Relaxed structures from a DFT study of Li on Ru's site at the top of the slip by 1/3[1-100] on (0001) in Ru (P63/mmc)

They can include metastable forms and reference structures, such as a clean host or a free molecule. Learned potentials proposed many of the starting structures, and made any amorphous part.

A guest at one site (LiRu119), relaxed in r2SCAN with the slip held:
120
Lattice="8.1128 -4.6839 0 0 9.3679 0 0 0.8743 21.4274" pbc="T T T"
Ru 5.409 -1.562 0.991
Ru 1.353 0.78 0.999
Ru 4.056 0.78 0.999
Ru 6.762 0.78 0.994
Ru 0.001 3.122 1.006
Ru 2.704 3.123 0.987
Ru 5.408 3.122 1.006
Ru 1.351 5.466 0.996
Ru 4.058 5.466 0.996
Ru 6.759 5.464 0.994
Ru 0 7.806 0.991
Ru 2.704 7.809 1.005
Ru 4.055 -0.778 3.143
Ru 6.764 -0.786 3.148
Ru 0.004 1.56 3.132
Ru 5.405 1.56 3.132
Ru 8.112 1.563 3.139
Ru 1.353 3.902 3.134
Ru 4.056 3.902 3.134
Ru 6.757 3.898 3.148
Ru 2.704 6.25 3.142
Ru 5.409 6.247 3.139
Ru 1.353 8.59 3.143
Ru 2.704 1.563 3.153
Ru 6.763 0.773 5.249
Ru 2.704 3.124 5.235
Ru 6.758 5.457 5.249
Ru 5.409 -1.56 5.253
Ru 1.368 0.787 5.262
Ru 4.041 0.787 5.262
Ru 0.018 3.113 5.273
Ru 5.39 3.113 5.273
Ru 8.112 3.124 5.253
Ru 1.351 5.466 5.251
Ru 4.057 5.466 5.251
Ru 2.704 7.821 5.271
Ru 8.06 -3.138 7.349
Ru 5.461 1.546 7.349
Ru 0.001 6.245 7.34
Ru 2.704 6.235 7.348
Ru 5.407 6.245 7.34
Ru 4.068 -0.791 7.394
Ru 6.768 -0.79 7.363
Li 2.704 1.576 7.443
Ru 1.327 3.936 7.382
Ru 4.082 3.936 7.382
Ru 6.753 3.894 7.363
Ru 1.341 8.577 7.394
Ru 2.704 3.965 9.632
Ru 6.752 -3.024 9.669
Ru 2.704 -0.691 9.655
Ru 5.41 -0.68 9.673
Ru 1.329 1.663 9.665
Ru 4.08 1.663 9.665
Ru 6.77 1.66 9.669
Ru 0 3.987 9.666
Ru 5.409 3.987 9.666
Ru 8.111 4.004 9.673
Ru 1.347 6.347 9.659
Ru 4.061 6.347 9.659
Ru 5.407 -2.248 11.771
Ru 1.356 0.094 11.771
Ru 4.053 0.094 11.771
Ru 6.763 0.093 11.775
Ru 0.008 2.433 11.755
Ru 2.704 2.435 11.755
Ru 5.4 2.433 11.755
Ru 1.357 4.78 11.763
Ru 4.052 4.78 11.763
Ru 6.759 4.777 11.775
Ru 0.001 7.12 11.771
Ru 2.704 7.122 11.762
Ru 6.761 -3.027 13.885
Ru 2.704 -0.688 13.888
Ru 5.408 -0.686 13.884
Ru 1.356 1.655 13.889
Ru 4.053 1.655 13.889
Ru 6.76 1.657 13.885
Ru 0.003 3.997 13.883
Ru 2.704 3.994 13.877
Ru 5.406 3.997 13.883
Ru 1.353 6.339 13.887
Ru 4.056 6.339 13.887
Ru 0.001 8.682 13.884
Ru 5.409 -2.248 16.032
Ru 1.352 0.093 16.035
Ru 4.057 0.093 16.035
Ru 6.761 0.092 16.033
Ru 0 2.437 16.027
Ru 2.704 2.438 16.037
Ru 5.409 2.437 16.027
Ru 1.352 4.777 16.034
Ru 4.057 4.777 16.034
Ru 6.76 4.776 16.033
Ru 0 7.119 16.032
Ru 2.704 7.121 16.031
Ru 6.761 -3.029 18.166
Ru 2.704 -0.686 18.167
Ru 5.408 -0.687 18.164
Ru 1.352 1.655 18.164
Ru 4.056 1.655 18.164
Ru 6.76 1.655 18.166
Ru 0.001 3.996 18.167
Ru 2.704 3.999 18.156
Ru 5.408 3.996 18.167
Ru 1.351 6.339 18.166
Ru 4.058 6.339 18.166
Ru 0.001 8.681 18.164
Ru 5.409 -2.248 20.289
Ru 1.353 0.094 20.289
Ru 4.056 0.094 20.289
Ru 6.763 0.092 20.29
Ru 0.002 2.437 20.283
Ru 2.704 2.437 20.303
Ru 5.406 2.437 20.283
Ru 1.352 4.776 20.287
Ru 4.056 4.776 20.287
Ru 6.759 4.776 20.29
Ru 0 7.12 20.289
Ru 2.704 7.122 20.285

A guest at one site (LiRu119), relaxed in r2SCAN with the slip held:
120
Lattice="8.1128 -4.6839 0 0 9.3679 0 0 0.8743 21.4274" pbc="T T T"
Ru 5.406 -1.56 1.001
Ru 8.111 -1.557 0.992
Ru 1.352 0.781 1.016
Ru 4.06 0.779 0.989
Ru 6.76 0.781 0.996
Ru 2.706 3.127 0.992
Ru 5.411 3.123 1.001
Ru 8.11 3.12 0.991
Ru 1.352 5.462 1.003
Ru 4.057 5.465 0.996
Ru 6.757 5.463 0.989
Ru 2.707 7.804 0.991
Ru 6.758 -0.777 3.14
Ru 0.006 1.556 3.106
Ru 2.699 1.556 3.106
Ru 5.409 1.562 3.142
Ru 4.059 3.907 3.14
Ru 0.002 6.244 3.143
Ru 2.702 6.244 3.143
Ru 5.408 6.246 3.142
Ru 1.352 8.6 3.111
Ru 4.045 -0.78 3.152
Ru 1.352 3.892 3.152
Ru 6.772 3.904 3.152
Li 1.352 0.821 5.243
Ru 5.412 -1.568 5.257
Ru 8.111 -1.563 5.262
Ru 4.05 0.767 5.258
Ru 6.763 0.784 5.26
Ru 2.706 3.121 5.262
Ru 5.405 3.116 5.257
Ru 1.352 5.461 5.262
Ru 4.054 5.468 5.26
Ru 6.767 5.451 5.258
Ru 0.007 7.806 5.27
Ru 2.697 7.806 5.27
Ru 4.057 -0.793 7.348
Ru 6.76 3.891 7.348
Ru 8.089 -3.145 7.38
Ru 6.763 -0.774 7.357
Ru 2.728 1.539 7.38
Ru 5.407 1.553 7.359
Ru 1.352 3.885 7.352
Ru 4.054 3.91 7.357
Ru 0.011 6.24 7.373
Ru 2.694 6.24 7.373
Ru 5.41 6.237 7.359
Ru 1.352 8.689 7.387
Ru 6.778 -3.019 9.642
Ru 4.039 1.665 9.642
Ru 2.713 -0.703 9.671
Ru 5.406 -0.682 9.661
Ru 1.352 1.648 9.658
Ru 6.759 1.654 9.67
Ru 0.004 4.002 9.669
Ru 2.7 4.002 9.669
Ru 5.411 4.002 9.661
Ru 8.104 3.981 9.671
Ru 1.352 6.34 9.671
Ru 4.058 6.338 9.67
Ru 5.409 -2.248 11.77
Ru 1.352 0.092 11.766
Ru 4.055 0.099 11.759
Ru 6.76 0.091 11.766
Ru 0.003 2.436 11.769
Ru 2.702 2.436 11.769
Ru 5.408 2.436 11.77
Ru 8.11 2.433 11.773
Ru 1.352 4.778 11.77
Ru 4.057 4.775 11.766
Ru 6.762 4.783 11.759
Ru 2.707 7.117 11.773
Ru 6.762 -3.029 13.885
Ru 2.705 -0.686 13.889
Ru 5.406 -0.685 13.885
Ru 1.352 1.652 13.893
Ru 4.055 1.655 13.885
Ru 6.758 1.654 13.887
Ru 0 3.997 13.888
Ru 2.704 3.997 13.888
Ru 5.412 3.999 13.885
Ru 8.112 3.998 13.889
Ru 1.352 6.338 13.891
Ru 4.059 6.338 13.887
Ru 5.409 -2.249 16.034
Ru 1.352 0.092 16.031
Ru 4.056 0.094 16.034
Ru 6.76 0.093 16.03
Ru 0 2.436 16.03
Ru 2.704 2.436 16.03
Ru 5.408 2.435 16.034
Ru 8.111 2.436 16.035
Ru 1.352 4.778 16.035
Ru 4.057 4.777 16.03
Ru 6.761 4.778 16.034
Ru 2.706 7.12 16.035
Ru 6.764 -3.03 18.162
Ru 2.703 -0.686 18.163
Ru 5.407 -0.686 18.168
Ru 1.352 1.655 18.174
Ru 4.053 1.654 18.162
Ru 6.76 1.655 18.169
Ru 0 3.996 18.162
Ru 2.704 3.996 18.162
Ru 5.41 3.998 18.168
Ru 1.352 6.337 18.166
Ru 4.057 6.339 18.169
Ru 0.001 8.682 18.163
Ru 5.409 -2.249 20.289
Ru 1.352 0.094 20.294
Ru 4.054 0.094 20.298
Ru 6.761 0.094 20.288
Ru 0.001 2.437 20.292
Ru 2.703 2.437 20.292
Ru 5.408 2.435 20.289
Ru 1.352 4.776 20.299
Ru 4.056 4.778 20.288
Ru 6.763 4.778 20.298
Ru -0.001 7.119 20.288
Ru 2.705 7.119 20.288

A guest at one site (LiRu119), relaxed in r2SCAN with the slip held:
120
Lattice="8.1128 -4.6839 0 0 9.3679 0 0 0.8743 21.4274" pbc="T T T"
Ru 5.411 -1.561 0.994
Ru 1.358 0.784 0.967
Ru 4.05 0.784 0.967
Ru 6.762 0.778 0.992
Ru 0.009 3.116 1.007
Ru 2.704 3.117 0.972
Ru 5.4 3.116 1.007
Ru 8.11 3.122 0.994
Ru 1.353 5.468 0.993
Ru 4.055 5.468 0.993
Ru 6.76 5.462 0.992
Ru 2.704 7.816 1.006
Ru 8.106 -3.121 3.139
Ru 4.059 -0.784 3.141
Ru 6.759 -0.78 3.141
Li 2.704 1.557 3.115
Ru 5.415 1.563 3.139
Ru 1.348 3.908 3.138
Ru 4.061 3.908 3.138
Ru 6.762 3.904 3.141
Ru 0 6.245 3.14
Ru 2.704 6.244 3.137
Ru 5.409 6.245 3.14
Ru 1.35 8.584 3.141
Ru 0.01 3.118 5.249
Ru 5.398 3.118 5.249
Ru 2.704 7.818 5.247
Ru 5.413 -1.564 5.26
Ru 1.368 0.79 5.281
Ru 4.04 0.79 5.281
Ru 6.763 0.776 5.26
Ru 2.704 3.102 5.277
Ru 8.108 3.12 5.26
Ru 1.355 5.472 5.257
Ru 4.053 5.472 5.257
Ru 6.759 5.46 5.26
Ru 8.106 -3.127 7.365
Ru 4.066 -0.779 7.367
Ru 6.759 -0.788 7.354
Ru 2.704 1.566 7.357
Ru 5.416 1.557 7.365
Ru 8.111 1.556 7.362
Ru 1.359 3.912 7.363
Ru 4.049 3.912 7.363
Ru 6.762 3.896 7.354
Ru 5.41 6.24 7.362
Ru 2.704 6.251 7.354
Ru 1.343 8.589 7.367
Ru 6.756 -3.025 9.671
Ru 2.704 -0.694 9.662
Ru 5.412 -0.679 9.665
Ru 1.354 1.653 9.668
Ru 4.055 1.653 9.668
Ru 6.765 1.659 9.671
Ru 0.001 3.991 9.665
Ru 2.704 3.99 9.657
Ru 5.407 3.991 9.665
Ru 8.11 4.005 9.665
Ru 1.349 6.342 9.664
Ru 4.06 6.342 9.664
Ru 5.408 -2.247 11.77
Ru 1.353 0.092 11.771
Ru 4.055 0.092 11.771
Ru 6.763 0.094 11.771
Ru 0.002 2.435 11.771
Ru 2.704 2.436 11.773
Ru 5.407 2.435 11.771
Ru 1.352 4.777 11.767
Ru 4.056 4.777 11.767
Ru 6.759 4.778 11.771
Ru 0 7.121 11.77
Ru 2.704 7.119 11.77
Ru 6.761 -3.028 13.888
Ru 2.704 -0.687 13.89
Ru 5.408 -0.687 13.888
Ru 1.352 1.654 13.886
Ru 4.056 1.654 13.886
Ru 6.761 1.656 13.888
Ru 0.001 3.997 13.889
Ru 2.704 3.999 13.882
Ru 5.407 3.997 13.889
Ru 1.352 6.338 13.888
Ru 4.057 6.338 13.888
Ru 0 8.681 13.888
Ru 5.409 -2.249 16.035
Ru 1.352 0.094 16.031
Ru 4.057 0.094 16.031
Ru 6.762 0.093 16.036
Ru 0.002 2.436 16.029
Ru 2.704 2.435 16.044
Ru 5.407 2.436 16.029
Ru 1.353 4.777 16.029
Ru 4.056 4.777 16.029
Ru 6.759 4.777 16.036
Ru 0 7.119 16.035
Ru 2.704 7.121 16.034
Ru 6.761 -3.029 18.166
Ru 2.704 -0.685 18.173
Ru 5.409 -0.687 18.166
Ru 1.352 1.654 18.166
Ru 4.057 1.654 18.166
Ru 6.761 1.655 18.166
Ru 0.002 3.996 18.173
Ru 2.704 3.997 18.164
Ru 5.406 3.996 18.173
Ru 1.352 6.339 18.166
Ru 4.056 6.339 18.166
Ru 0 8.681 18.166
Ru 5.408 -2.248 20.287
Ru 8.112 -2.247 20.286
Ru 1.353 0.092 20.288
Ru 4.056 0.092 20.288
Ru 6.763 0.092 20.295
Ru 2.704 2.437 20.305
Ru 5.41 2.437 20.286
Ru 1.351 4.779 20.286
Ru 4.058 4.779 20.286
Ru 6.758 4.776 20.295
Ru 0 7.12 20.287
Ru 2.704 7.122 20.293

A guest at one site (LiRu119), relaxed in r2SCAN with the slip held:
120
Lattice="8.1128 -4.6839 0 0 9.3679 0 0 0.8743 21.4274" pbc="T T T"
Ru 5.409 -1.562 0.994
Ru 8.112 -1.552 0.993
Li 1.352 0.78 0.999
Ru 4.066 0.778 0.994
Ru 6.761 0.781 0.994
Ru 2.705 3.132 0.993
Ru 5.408 3.122 0.994
Ru 8.107 3.115 0.994
Ru 1.352 5.467 0.996
Ru 4.056 5.465 0.994
Ru 6.751 5.462 0.994
Ru 2.71 7.799 0.994
Ru 4.044 -0.773 3.131
Ru 6.757 -0.782 3.139
Ru 5.411 1.564 3.141
Ru 1.352 3.892 3.131
Ru 4.061 3.902 3.139
Ru 6.773 3.911 3.131
Ru 0 6.243 3.142
Ru 2.704 6.243 3.142
Ru 5.407 6.248 3.141
Ru 0.009 1.558 3.161
Ru 2.695 1.558 3.161
Ru 1.352 8.591 3.162
Ru 1.352 5.465 5.249
Ru 5.406 -1.559 5.251
Ru 8.112 -1.559 5.257
Ru 1.352 0.78 5.254
Ru 4.053 0.78 5.262
Ru 6.76 0.779 5.259
Ru 2.705 3.125 5.257
Ru 5.411 3.125 5.251
Ru 8.111 3.121 5.263
Ru 4.057 5.463 5.259
Ru 6.764 5.464 5.262
Ru 2.706 7.805 5.263
Ru 1.352 3.899 7.345
Ru 8.109 -3.114 7.366
Ru 4.05 -0.778 7.356
Ru 6.759 -0.782 7.361
Ru 2.708 1.57 7.366
Ru 5.41 1.559 7.36
Ru 4.058 3.902 7.361
Ru 6.767 3.906 7.356
Ru 0.002 6.239 7.365
Ru 2.702 6.239 7.365
Ru 5.407 6.243 7.36
Ru 1.352 8.587 7.366
Ru 6.759 -3.03 9.665
Ru 2.704 -0.687 9.67
Ru 5.41 -0.687 9.663
Ru 1.352 1.646 9.67
Ru 4.058 1.654 9.665
Ru 6.761 1.658 9.668
Ru 0 3.998 9.661
Ru 2.704 3.998 9.661
Ru 5.407 3.997 9.663
Ru 1.352 6.343 9.667
Ru 4.056 6.342 9.668
Ru 0 8.681 9.67
Ru 5.409 -2.248 11.769
Ru 1.352 0.093 11.77
Ru 4.057 0.093 11.771
Ru 6.762 0.093 11.768
Ru 0.001 2.437 11.765
Ru 2.704 2.437 11.765
Ru 5.408 2.436 11.769
Ru 1.352 4.777 11.768
Ru 4.055 4.777 11.768
Ru 6.76 4.777 11.771
Ru -0.001 7.119 11.772
Ru 2.705 7.119 11.772
Ru 6.763 -3.03 13.884
Ru 2.705 -0.686 13.886
Ru 5.407 -0.686 13.888
Ru 1.352 1.656 13.901
Ru 4.054 1.654 13.884
Ru 6.76 1.655 13.889
Ru 0.002 3.996 13.884
Ru 2.702 3.996 13.884
Ru 5.41 3.998 13.888
Ru 1.352 6.337 13.887
Ru 4.057 6.339 13.889
Ru -0.001 8.682 13.886
Ru 5.408 -2.249 16.032
Ru 1.352 0.092 16.032
Ru 4.055 0.095 16.042
Ru 6.76 0.094 16.032
Ru 0 2.437 16.033
Ru 2.705 2.437 16.033
Ru 5.409 2.435 16.032
Ru 1.352 4.778 16.041
Ru 4.057 4.778 16.032
Ru 6.762 4.779 16.042
Ru 0 7.118 16.033
Ru 2.705 7.118 16.033
Ru 6.761 -3.031 18.161
Ru 2.706 -0.688 18.163
Ru 5.406 -0.686 18.172
Ru 1.352 1.655 18.179
Ru 4.056 1.653 18.161
Ru 6.761 1.655 18.167
Ru 0 3.999 18.161
Ru 2.704 3.999 18.161
Ru 5.411 3.998 18.172
Ru 8.111 3.996 18.163
Ru 1.352 6.338 18.172
Ru 4.056 6.339 18.167
Ru 5.408 -2.246 20.287
Ru 1.352 0.102 20.267
Ru 4.045 0.1 20.302
Ru 6.757 0.093 20.287
Ru 0.007 2.432 20.267
Ru 2.697 2.432 20.267
Ru 5.409 2.438 20.287
Ru 1.352 4.766 20.298
Ru 4.06 4.777 20.287
Ru 6.772 4.784 20.302
Ru 0.002 7.116 20.286
Ru 2.702 7.116 20.286

A guest at one site (LiRu119), relaxed in r2SCAN with the slip held:
120
Lattice="8.1128 -4.6839 0 0 9.3679 0 0 0.8743 21.4274" pbc="T T T"
Ru 5.406 -1.559 0.988
Ru 8.111 -1.559 0.997
Ru 1.352 0.78 0.978
Ru 4.058 0.78 0.999
Ru 6.76 0.78 0.994
Ru 2.706 3.125 0.997
Ru 5.411 3.125 0.988
Ru 8.111 3.12 0.998
Ru 1.352 5.462 0.987
Ru 4.057 5.464 0.994
Ru 6.759 5.464 0.999
Ru 2.706 7.804 0.998
Ru 4.053 -0.781 3.132
Ru 6.76 -0.779 3.14
Ru 0.001 1.562 3.138
Ru 2.704 1.562 3.138
Ru 5.409 1.56 3.142
Ru 8.112 1.561 3.14
Ru 1.352 3.902 3.131
Ru 4.057 3.905 3.14
Ru 6.764 3.903 3.132
Ru 2.705 6.245 3.14
Ru 5.408 6.244 3.142
Ru 1.352 8.587 3.14
Ru 5.407 -1.56 5.256
Ru 8.111 -1.562 5.258
Ru 1.352 0.783 5.252
Ru 4.053 0.778 5.262
Ru 6.76 0.783 5.256
Ru 2.706 3.122 5.258
Ru 5.41 3.124 5.256
Ru 1.352 5.462 5.257
Ru 4.057 5.467 5.256
Ru 6.764 5.462 5.262
Ru 0.003 7.806 5.264
Ru 2.701 7.806 5.264
Ru 8.102 -3.117 7.366
Ru 4.056 -0.785 7.361
Ru 6.762 -0.778 7.36
Ru 2.715 1.567 7.366
Ru 5.401 1.56 7.362
Ru 1.352 3.901 7.355
Ru 4.056 3.906 7.36
Ru 6.761 3.899 7.361
Ru 0.006 6.24 7.363
Ru 2.698 6.24 7.363
Ru 5.416 6.244 7.362
Ru 1.352 8.596 7.373
Ru 6.76 -3.03 9.663
Ru 2.706 -0.687 9.665
Ru 5.406 -0.682 9.668
Ru 1.352 1.645 9.671
Ru 4.058 1.654 9.663
Ru 6.76 1.655 9.669
Ru 0.002 3.996 9.658
Ru 2.702 3.996 9.658
Ru 5.411 4.001 9.668
Ru 8.111 3.997 9.665
Ru 1.352 6.342 9.669
Ru 4.057 6.339 9.669
Ru 5.409 -2.248 11.77
Ru 1.352 0.091 11.773
Ru 4.056 0.096 11.776
Ru 6.762 0.092 11.768
Ru 0.002 2.435 11.769
Ru 2.702 2.435 11.769
Ru 5.408 2.436 11.77
Ru 1.352 4.779 11.773
Ru 4.055 4.776 11.768
Ru 6.761 4.78 11.776
Ru -0.001 7.12 11.772
Ru 2.705 7.12 11.772
Ru 6.759 -3.029 13.884
Ru 2.708 -0.688 13.886
Ru 5.407 -0.685 13.894
Ru 1.352 1.654 13.904
Ru 4.058 1.655 13.884
Ru 6.76 1.653 13.886
Ru 0.001 4 13.883
Ru 2.703 4 13.883
Ru 5.41 3.999 13.894
Ru 8.109 3.996 13.886
Ru 1.352 6.336 13.895
Ru 4.057 6.337 13.886
Ru 5.409 -2.247 16.033
Ru 1.352 0.099 16.005
Ru 4.047 0.1 16.045
Ru 6.759 0.094 16.035
Ru 0.005 2.431 16.004
Ru 2.699 2.431 16.004
Ru 5.408 2.437 16.033
Ru 1.352 4.769 16.044
Ru 4.058 4.778 16.035
Ru 6.77 4.784 16.045
Ru 0.001 7.118 16.033
Ru 2.703 7.118 16.033
Ru 6.758 -3.031 18.166
Ru 2.707 -0.688 18.166
Ru 5.41 -0.688 18.166
Li 1.352 1.656 18.155
Ru 4.059 1.653 18.166
Ru 6.76 1.655 18.166
Ru 0.001 3.999 18.164
Ru 2.703 3.999 18.164
Ru 5.407 3.996 18.166
Ru 8.11 3.996 18.166
Ru 1.352 6.342 18.167
Ru 4.057 6.339 18.166
Ru 5.407 -2.246 20.29
Ru 1.352 0.105 20.314
Ru 4.047 0.1 20.278
Ru 6.758 0.095 20.289
Ru 0.009 2.43 20.315
Ru 2.695 2.43 20.315
Ru 5.41 2.438 20.29
Ru 1.352 4.766 20.277
Ru 4.059 4.779 20.289
Ru 6.771 4.784 20.278
Ru 0 7.116 20.29
Ru 2.704 7.116 20.29
